Relaxed crystal structures

Be2Si2As3P (C2), relaxed in r2SCAN+rVV10:
{"group": "C2", "cell": {"a": 11.737, "b": 5.272, "c": 5.266, "beta": 116.51}, "sites": [["Be", "4c", 0.1219, 0, 0.8637], ["Si", "4c", 0.1231, 0.514, 0.3791], ["As", "2a", 0, 0.242, 0], ["As", "4c", 0.2499, 0.2578, 0.7683], ["P", "2b", 0, 0.7698, 0.5]]}

Cd4BeTe5 (I-4m2), relaxed in r2SCAN+rVV10:
{"group": "I-4m2", "cell": {"a": 4.449, "c": 32.364}, "sites": [["Be", "2a", 0, 0, 0], ["Cd", "4e", 0, 0, 0.1972], ["Cd", "4e", 0, 0, 0.4083], ["Te", "2c", 0, 0.5, 0.25], ["Te", "4f", 0, 0.5, 0.0385], ["Te", "4f", 0, 0.5, 0.6445]]}
